Relaxed structures from a DFT study of Nb at the coincidence interface of Mo(110) with O-terminated α-quartz SiO2(0001)

They can include metastable forms and reference structures, such as a clean host or a free molecule. Learned potentials proposed many of the starting structures, and made any amorphous part.

A slab (Mo100NbO72Si30, net moment 3.5 μB), relaxed in r2SCAN with the first 35 atoms held:
203
Lattice="-5.4572 7.7176 0 -11.8239 -5.1451 0 0 0 35.64" pbc="T T F"
Si -12.531 -2.792 15.338
Si -7.523 -2.19 15.453
Si -14.877 1.474 15.468
Si -10.098 1.715 15.466
Si -5.642 1.717 15.479
Si -8.305 5.784 15.452
O -11.284 -2.181 16.149
O -13.486 1.748 16.289
O -7.02 1.66 16.337
O -9.639 5.588 16.342
O -8.462 -3.113 16.423
O -1.855 1.932 16.425
O -6.837 -1.115 16.478
O -10.925 0.724 16.47
O -9.459 2.805 16.505
O -16.039 1.476 16.639
O -4.506 1.902 16.625
O -7.241 6.363 16.605
Mo -7.851 2.904 17.947
Mo -13.236 3.101 17.922
Mo -7.103 0.399 17.982
Mo -1.542 0.508 18.017
Mo -12.432 0.595 17.952
Mo -11.426 -2.147 18.101
Mo -5.852 -2.061 18.081
Mo -5.995 5.548 18.121
Mo -8.857 -2.112 18.238
Mo -9.684 0.322 18.194
Mo -16.141 3.01 18.227
Mo -5.123 3.145 18.238
Mo -2.332 3.076 18.17
Mo -10.656 3.222 18.189
Mo -8.697 5.745 18.187
Mo -15.092 0.411 18.263
Mo -4.177 0.569 18.258
O -3.887 0.284 6.49
O -6.861 4.257 6.543
O -13.826 -0.554 6.608
O -9.39 -0.784 6.69
O -11.235 -4.004 6.813
O -12.02 2.919 6.925
O -3.335 3.762 7.005
O -8.007 1.275 7.315
O -9.923 -3.288 7.416
O -9.959 5.658 7.542
O -5.912 -2.205 7.769
Si -3.976 -0.5 7.882
Si -8.973 0.087 7.991
O -8.261 2.531 7.994
Si -6.903 3.515 7.964
Si -13.983 -1.161 8.094
Si -11.826 3.932 8.133
Si -10.67 -4.454 8.261
O -5.565 2.69 8.345
O -15.462 1.844 8.548
O -2.564 -0.824 8.64
O -13.084 -2.36 8.651
O -10.207 0.739 8.814
O -4.872 0.25 9.014
O -13.185 4.335 8.969
O -8.113 -0.749 9.074
O -10.796 3.3 9.224
O -7.203 4.451 9.262
O -14.232 -0.261 9.404
O -11.474 -4.101 9.623
Si -5.306 1.69 9.577
Si -7.911 5.781 9.808
Si -7.825 -2.079 9.922
Si -15.125 0.99 9.876
Si -10.45 1.889 9.911
Si -12.439 -2.868 10.034
O -9.355 5.405 10.41
O -6.639 1.544 10.457
O -4.189 2.332 10.562
O -4.632 5.59 10.606
O -6.485 -1.938 10.799
O -11.574 -1.733 10.806
O -11.697 1.451 10.847
O -14.294 1.87 10.944
O -9.184 2.037 10.904
O -9.025 -2.302 10.972
O -1.72 1.794 11.104
O -7.072 6.388 11.054
Si -5.056 -2.098 11.48
Si -7.754 1.778 11.565
Si -3.104 2.328 11.738
Si -5.654 6.101 11.741
Si -10.323 -1.904 11.811
Si -12.939 1.744 11.807
O -4.793 -0.742 12.315
O -16.898 2.283 12.415
O -2.979 3.818 12.371
O -7.73 0.447 12.497
O -7.444 3.04 12.532
O -10.475 4.388 12.546
O -12.765 3.136 12.632
O -10.127 -0.535 12.662
O -10.543 -3.06 12.905
O -13.062 0.55 12.896
O -3.479 1.389 12.996
O -5.822 5.045 12.952
Si -13.954 -0.615 13.542
Si -8.8 -0.183 13.512
Si -4.159 0.045 13.539
Si -11.521 3.65 13.52
Si -10.945 -4.451 13.56
Si -6.674 3.886 13.647
O -8.307 -1.534 14.228
O -13.037 -1.719 14.263
O -3.034 -0.809 14.324
O -10.914 2.356 14.259
O -15.162 2.643 14.403
O -5.64 2.99 14.503
O -12.146 -4.183 14.613
O -5.335 0.403 14.608
O -14.885 0.048 14.709
O -8.981 0.843 14.734
O -7.734 4.464 14.744
O -11.862 4.626 14.754
Mo -11.515 1.795 20.226
Mo -8.725 1.765 20.244
Mo -12.398 -3.367 20.339
Mo -9.657 -3.391 20.312
Mo -13.25 -0.813 20.317
Mo -10.596 -0.781 20.33
Mo -7.819 -0.831 20.331
Mo -5.131 -0.787 20.291
Mo -14.177 1.759 20.283
Mo -6.05 1.795 20.289
Mo -3.265 1.769 20.311
Mo -9.641 4.335 20.303
Mo -12.407 4.378 20.336
Mo -6.947 4.356 20.296
Mo -4.183 4.353 20.349
Mo -5.144 6.934 20.295
Mo -2.355 -0.796 20.37
Mo -8.762 -2.069 22.544
Mo -6.013 -2.094 22.533
Mo -15.112 0.492 22.545
Mo -9.669 0.497 22.513
Mo -6.932 0.481 22.534
Mo -5.111 3.047 22.549
Mo -13.289 3.062 22.534
Mo -10.553 3.054 22.522
Mo -7.84 3.054 22.534
Mo -8.756 5.636 22.544
Mo -11.471 -2.101 22.569
Mo -12.376 0.493 22.551
Mo -4.206 0.487 22.557
Mo -1.474 0.486 22.556
Mo -16.018 3.053 22.554
Mo -2.374 3.068 22.563
Mo -6.017 5.62 22.566
Mo -11.479 1.761 24.749
Mo -12.394 4.348 24.747
Mo -12.38 -3.37 24.797
Mo -9.654 -3.377 24.784
Mo -13.299 -0.804 24.776
Mo -10.564 -0.805 24.789
Mo -7.841 -0.796 24.755
Mo -5.105 -0.797 24.771
Mo -2.376 -0.789 24.796
Mo -14.209 1.77 24.778
Mo -8.74 1.768 24.753
Mo -6.018 1.777 24.762
Mo -3.291 1.774 24.787
Mo -4.195 4.342 24.79
Mo -9.652 4.352 24.751
Mo -6.929 4.354 24.763
Mo -5.103 6.923 24.783
Mo -11.487 -2.089 27.037
Mo -8.744 -2.095 27.021
Mo -6.028 -2.064 27.005
Mo -15.115 0.48 26.992
Mo -12.397 0.485 27.012
Mo -9.662 0.46 27.025
Mo -6.923 0.481 27.011
Mo -4.205 0.505 27.019
Mo -1.459 0.491 27.043
Mo -13.306 3.047 27.004
Mo -2.36 3.044 27.045
Mo -16.035 3.076 27.044
Nb -10.568 3.071 27.003
Mo -7.819 3.051 27.014
Mo -5.119 3.069 27.003
Mo -8.732 5.647 27.031
Mo -6.008 5.636 27.014
Mo -9.584 -3.337 29.106
Mo -10.549 -0.769 29.096
Mo -7.798 -0.765 29.149
Mo -5.148 -0.832 29.143
Mo -2.396 -0.814 29.091
Mo -13.324 -0.704 29.114
Mo -14.163 1.756 29.143
Mo -8.745 1.766 29.145
Mo -6.002 1.768 29.148
Mo -3.361 1.751 29.102
Mo -6.93 4.303 29.147
Mo -12.405 4.355 29.15
Mo -4.233 4.365 29.138
Mo -5.08 6.823 29.109
Mo -11.483 1.803 29.165
Mo -9.641 4.368 29.164

A slab (Mo100NbO72Si30, net moment 3.5 μB), relaxed in r2SCAN with the first 35 atoms held:
203
Lattice="-5.4572 7.7176 0 -11.8239 -5.1451 0 0 0 35.64" pbc="T T F"
Si -12.531 -2.792 15.338
Si -7.523 -2.19 15.453
Si -14.877 1.474 15.468
Si -10.098 1.715 15.466
Si -5.642 1.717 15.479
Si -8.305 5.784 15.452
O -11.284 -2.181 16.149
O -13.486 1.748 16.289
O -7.02 1.66 16.337
O -9.639 5.588 16.342
O -8.462 -3.113 16.423
O -1.855 1.932 16.425
O -6.837 -1.115 16.478
O -10.925 0.724 16.47
O -9.459 2.805 16.505
O -16.039 1.476 16.639
O -4.506 1.902 16.625
O -7.241 6.363 16.605
Mo -7.851 2.904 17.947
Mo -13.236 3.101 17.922
Mo -7.103 0.399 17.982
Mo -1.542 0.508 18.017
Mo -12.432 0.595 17.952
Mo -11.426 -2.147 18.101
Mo -5.852 -2.061 18.081
Mo -5.995 5.548 18.121
Mo -8.857 -2.112 18.238
Mo -9.684 0.322 18.194
Mo -16.141 3.01 18.227
Mo -5.123 3.145 18.238
Mo -2.332 3.076 18.17
Mo -10.656 3.222 18.189
Mo -8.697 5.745 18.187
Mo -15.092 0.411 18.263
Mo -4.177 0.569 18.258
O -3.887 0.284 6.489
O -6.86 4.26 6.543
O -13.826 -0.554 6.608
O -9.389 -0.784 6.69
O -11.235 -4.005 6.813
O -12.022 2.919 6.925
O -3.335 3.762 7.005
O -8.006 1.275 7.315
O -9.923 -3.288 7.415
O -9.959 5.658 7.542
O -5.912 -2.205 7.769
Si -3.976 -0.5 7.882
Si -8.972 0.088 7.991
O -8.261 2.532 7.992
Si -6.903 3.516 7.964
Si -13.982 -1.161 8.093
Si -11.827 3.932 8.133
Si -10.669 -4.453 8.261
O -5.565 2.691 8.345
O -15.462 1.844 8.548
O -2.564 -0.825 8.64
O -13.083 -2.36 8.65
O -10.206 0.739 8.814
O -4.872 0.25 9.014
O -13.186 4.335 8.969
O -8.113 -0.748 9.074
O -10.797 3.3 9.224
O -7.202 4.451 9.262
O -14.232 -0.262 9.404
O -11.473 -4.101 9.623
Si -5.306 1.69 9.576
Si -7.911 5.781 9.808
Si -7.825 -2.079 9.922
Si -15.125 0.99 9.875
Si -10.45 1.889 9.911
Si -12.438 -2.868 10.034
O -9.354 5.405 10.41
O -6.638 1.544 10.457
O -4.188 2.332 10.561
O -4.631 5.59 10.605
O -6.484 -1.938 10.798
O -11.574 -1.733 10.806
O -11.696 1.451 10.848
O -14.293 1.87 10.944
O -9.183 2.038 10.903
O -9.025 -2.3 10.972
O -1.719 1.794 11.104
O -7.071 6.389 11.053
Si -5.056 -2.098 11.48
Si -7.754 1.778 11.565
Si -3.104 2.328 11.738
Si -5.654 6.101 11.74
Si -10.323 -1.903 11.811
Si -12.939 1.744 11.807
O -4.793 -0.742 12.315
O -16.898 2.282 12.416
O -2.979 3.818 12.37
O -7.73 0.447 12.496
O -7.444 3.039 12.533
O -10.475 4.387 12.546
O -12.765 3.136 12.631
O -10.128 -0.535 12.663
O -10.543 -3.061 12.904
O -13.062 0.55 12.896
O -3.479 1.388 12.995
O -5.822 5.044 12.951
Si -13.954 -0.615 13.541
Si -8.8 -0.183 13.512
Si -4.159 0.045 13.539
Si -11.521 3.65 13.52
Si -10.945 -4.451 13.56
Si -6.675 3.886 13.647
O -8.306 -1.534 14.228
O -13.037 -1.719 14.264
O -3.034 -0.809 14.324
O -10.914 2.356 14.259
O -15.162 2.643 14.403
O -5.64 2.99 14.503
O -12.146 -4.182 14.612
O -5.335 0.403 14.608
O -14.885 0.048 14.709
O -8.981 0.844 14.734
O -7.734 4.464 14.744
O -11.862 4.626 14.753
Mo -11.514 1.796 20.225
Mo -8.726 1.765 20.245
Mo -12.398 -3.367 20.339
Mo -9.655 -3.391 20.312
Mo -13.25 -0.812 20.319
Mo -10.596 -0.781 20.33
Mo -7.818 -0.83 20.332
Mo -5.132 -0.786 20.291
Mo -14.177 1.758 20.282
Mo -6.05 1.795 20.289
Mo -3.265 1.77 20.312
Mo -9.641 4.336 20.302
Mo -12.406 4.378 20.336
Mo -6.947 4.357 20.296
Mo -4.183 4.353 20.349
Mo -5.145 6.934 20.294
Mo -2.356 -0.795 20.371
Mo -8.76 -2.071 22.545
Mo -6.011 -2.093 22.535
Mo -15.113 0.493 22.544
Mo -9.671 0.498 22.515
Mo -6.933 0.483 22.537
Mo -13.285 3.06 22.535
Mo -10.553 3.055 22.524
Mo -7.842 3.055 22.535
Mo -8.756 5.638 22.542
Mo -11.469 -2.102 22.568
Mo -12.376 0.491 22.55
Mo -4.206 0.489 22.558
Mo -1.473 0.487 22.555
Mo -5.112 3.049 22.55
Mo -16.016 3.052 22.552
Mo -2.374 3.068 22.562
Mo -6.019 5.621 22.564
Mo -12.376 -3.373 24.797
Mo -9.648 -3.383 24.781
Mo -13.293 -0.796 24.769
Mo -10.56 -0.8 24.786
Mo -7.841 -0.796 24.757
Mo -5.108 -0.8 24.771
Mo -2.38 -0.794 24.793
Mo -14.204 1.773 24.778
Mo -11.472 1.771 24.761
Mo -8.746 1.776 24.758
Mo -6.023 1.779 24.762
Mo -3.292 1.768 24.78
Mo -12.388 4.343 24.75
Mo -9.656 4.345 24.763
Mo -4.198 4.347 24.786
Mo -6.934 4.356 24.761
Mo -5.104 6.923 24.779
Mo -11.452 -2.079 27.031
Mo -8.745 -2.101 27.011
Mo -6.024 -2.082 27.001
Mo -15.116 0.503 26.995
Mo -12.387 0.501 27.013
Mo -9.664 0.484 27.02
Mo -6.93 0.485 27.005
Mo -4.215 0.498 27.023
Mo -1.457 0.459 27.04
Mo -16.038 3.069 27.044
Mo -13.287 3.055 27.001
Mo -10.568 3.075 27.008
Mo -7.833 3.052 27.011
Mo -5.128 3.071 27.003
Mo -8.742 5.64 27.027
Mo -6.013 5.633 27.015
Nb -2.361 3.047 27.057
Mo -9.585 -3.345 29.103
Mo -10.536 -0.763 29.092
Mo -7.805 -0.765 29.13
Mo -5.161 -0.844 29.138
Mo -2.413 -0.826 29.095
Mo -13.316 -0.651 29.146
Mo -3.409 1.728 29.142
Mo -14.166 1.763 29.144
Mo -11.461 1.827 29.138
Mo -8.75 1.773 29.138
Mo -6.008 1.767 29.148
Mo -12.404 4.349 29.139
Mo -6.937 4.306 29.147
Mo -9.653 4.352 29.137
Mo -5.082 6.821 29.121
Mo -4.242 4.369 29.154
